Relaxed surfaces of TiNb3O6 (R-3)

Miller indices refer to the conventional cell with roughly a = 7.9 Å, c = 14.4 Å. A slab's termination, or an adsorbate's site, needn't be the most stable one. Unless it was free, the lattice is the bulk crystal's, which may come from another functional.

A (10-11) slab (12 Nb, 24 O and 4 Ti atoms), relaxed in r2SCAN:
40
Lattice="6.6356 0 0 -1.9036 6.3567 0 0 0 26.2986" pbc="T T F"
O 3.661 1.889 7.454
O 3.85 6.03 7.925
Nb 5.445 1.736 8.207
O -1.029 3.778 8.45
Ti -1.039 5.625 8.643
O 0.817 1.346 8.848
O 0.82 5.904 8.925
Nb 2.938 1.621 9.236
Nb 2.721 5.827 9.684
O 2.809 3.618 9.832
Nb 4.843 3.342 10.405
O 4.821 5.57 10.353
Nb -0.043 1.275 10.815
O 0.129 3.313 11.13
O 2.067 1.51 11.32
O 2.029 5.408 11.623
Ti 1.898 3.53 11.739
Nb 4.013 1.081 11.865
O 3.911 3.181 12.237
O 5.943 0.923 12.71
O 1.617 3.328 13.588
O 3.649 1.07 14.061
Nb 3.547 3.17 14.434
Ti 5.663 0.721 14.559
O 3.628 5.2 14.676
O 5.494 2.741 14.978
O 0.796 0.938 15.169
Nb 0.968 2.976 15.484
Nb 2.718 0.909 15.894
O 0.836 5.038 15.946
O 4.752 0.633 16.466
Nb 2.936 4.781 16.615
Nb 4.623 2.63 17.062
O 4.837 4.704 17.373
O 0.108 2.905 17.451
Ti 0.06 4.983 17.656
O 1.954 0.473 17.849
Nb 2.116 2.515 18.091
O 1.806 4.577 18.374
O 3.899 2.362 18.845

A (3-1-21) slab (24 Nb, 48 O and 8 Ti atoms), relaxed in r2SCAN:
80
Lattice="6.6356 0 0 0.9249 15.4294 0 0 0 27.705" pbc="T T F"
O 6.472 12.82 7.456
O 1.782 14.95 7.777
Nb 1.65 13.041 8.181
O 1.981 10.938 8.743
O 3.649 12.875 8.967
O 5.605 15.389 9.132
Nb 5.777 13.261 9.173
Nb 1.04 15.316 9.51
Ti 3.67 10.869 9.567
O 5.547 11.247 9.716
O 1.751 6.958 9.993
O 3.709 9.096 10.169
O 2.009 0.166 10.305
Nb 0.811 11.466 10.43
Nb 3.534 7.139 10.749
Ti 3.804 0.294 10.786
Nb 2.751 13.547 10.764
O 2.89 11.478 11.169
O 3.844 5.124 11.319
O 4.862 13.94 11.263
O 5.809 0.46 11.377
O 5.535 7.023 11.511
O 0.888 9.483 11.481
Nb 1.02 7.431 11.727
Nb 6.89 13.804 11.845
Nb 2.924 9.47 12.118
Ti 5.583 5.057 12.167
O 0.806 5.405 12.299
O 6.76 11.85 12.397
O 3.57 1.21 12.472
O 5.572 3.276 12.73
O 2.14 14.002 12.669
O 4.841 9.741 12.818
Nb 2.717 5.657 12.99
Nb 5.471 1.331 13.331
Nb 4.676 7.755 13.348
Ti 6.62 10.186 13.254
O 6.778 8.164 13.699
O 4.797 5.679 13.752
O 1.989 10.064 13.854
O 6.496 14.689 13.851
O 0.783 1.16 14.005
O 2.764 3.646 13.953
Nb 2.885 1.569 14.357
Nb 2.089 7.993 14.374
Ti 1.866 14.568 14.451
Nb 4.844 3.667 14.715
O 3.644 15.013 14.887
O 1.988 6.048 14.975
O 6.345 10.752 15.036
O 3.991 8.115 15.233
O 1.725 12.903 15.308
O 6.754 3.92 15.406
Ti 1.977 4.268 15.538
Nb 5.561 15.284 15.587
Nb 1.595 10.949 15.86
Nb 6.54 1.893 15.978
O 2.025 2.301 16.194
O 0.962 15.27 16.224
O 1.751 8.864 16.328
O 3.716 4.201 16.386
O 3.624 10.813 16.442
O 5.595 13.276 16.536
Ti 3.756 9.03 16.919
Nb 5.735 11.207 16.941
Nb 4.026 2.186 16.956
Nb 1.039 13.288 17.275
O 5.552 9.158 17.4
O 3.851 0.228 17.536
O 5.809 2.366 17.712
O 2.939 13.507 17.989
Ti 4.815 13.885 18.138
Nb 0.81 9.437 18.195
Nb 2.709 11.492 18.531
O 2.88 9.364 18.573
O 4.836 11.878 18.738
O 6.505 13.816 18.962
Nb 6.835 11.713 19.524
O 6.703 9.804 19.928
O 2.014 11.934 20.249

A (21-31) slab (24 Nb, 48 O and 8 Ti atoms), relaxed in r2SCAN:
80
Lattice="6.6356 0 0 -0.9249 15.4294 0 0 0 28.1393" pbc="T T F"
O 2.733 3.572 7.509
O 0.794 5.58 8.317
O -0.071 2.511 8.465
Nb 1.996 2.374 8.821
Nb 2.604 5.013 8.819
O 3.895 1.74 9.361
Nb 0.102 4.316 9.571
O 4.611 4.768 9.579
Ti 5.691 1.372 9.73
O -0.151 13.165 10.051
O 1.05 0.942 10.153
O 2.941 6.551 10.374
O 4.496 15.185 10.738
Nb 3.713 3.271 10.787
O 5.824 2.687 11.032
O 3.739 12.112 11.024
O -0.122 5.79 11.066
Ti 4.637 6.168 11.112
Nb 5.81 11.962 11.407
Nb -0.217 14.602 11.362
Nb 1.215 2.509 11.606
Nb 1.781 5.238 11.559
O 1.073 11.367 11.948
O 1.725 14.414 12.1
O 3.114 1.933 12.212
O 3.861 4.842 12.189
Nb 3.867 13.88 12.16
Ti 2.852 10.991 12.3
O 4.653 7.437 12.506
O 4.861 10.561 12.713
O 0.847 0.79 12.918
O 1.088 3.925 13.074
O 2.617 9.377 13.302
Nb 0.881 12.948 13.385
Ti 2.815 0.592 13.499
O 1.903 6.428 13.458
O 3.017 12.358 13.568
O 3.657 15.353 13.63
Nb 3.932 6.108 14.037
Nb 4.488 8.833 13.953
Nb 5.586 14.86 14.103
Nb 5.03 12.134 14.186
O 5.861 5.615 14.509
Ti 0.992 4.946 14.64
O -0.134 8.609 14.571
O 0.98 14.539 14.681
Nb 2.002 8.02 14.754
O 0.265 11.591 14.837
O 2.719 1.613 15.066
O 2.961 4.747 15.222
O 4.657 10.406 15.426
O 4.865 13.53 15.633
Ti 0.03 9.976 15.839
O 0.693 3.605 15.928
O 6.581 0.696 15.951
O 1.157 6.553 16.039
Nb 5.651 7.088 15.979
O 1.809 9.601 16.191
Nb 2.592 3.029 16.533
Nb 2.026 0.3 16.58
Nb 3.708 9.005 16.732
Nb 3.099 6.365 16.777
Ti 4.881 14.799 17.027
O 4.619 2.851 17.108
O 5.779 8.855 17.115
O 3.004 15.177 17.074
Nb 0.094 2.267 17.352
O 5.022 5.783 17.401
O -0.059 14.416 17.765
O 2.757 4.596 17.986
O 3.034 7.802 18.088
Ti 4.752 4.166 18.41
O 5.832 0.77 18.561
Nb 3.705 1.222 18.568
O -0.088 3.798 18.779
Nb 1.203 0.525 19.32
Nb 1.811 3.164 19.319
O 3.878 3.027 19.675
O 2.089 15.387 19.822
O 1.074 1.966 20.63
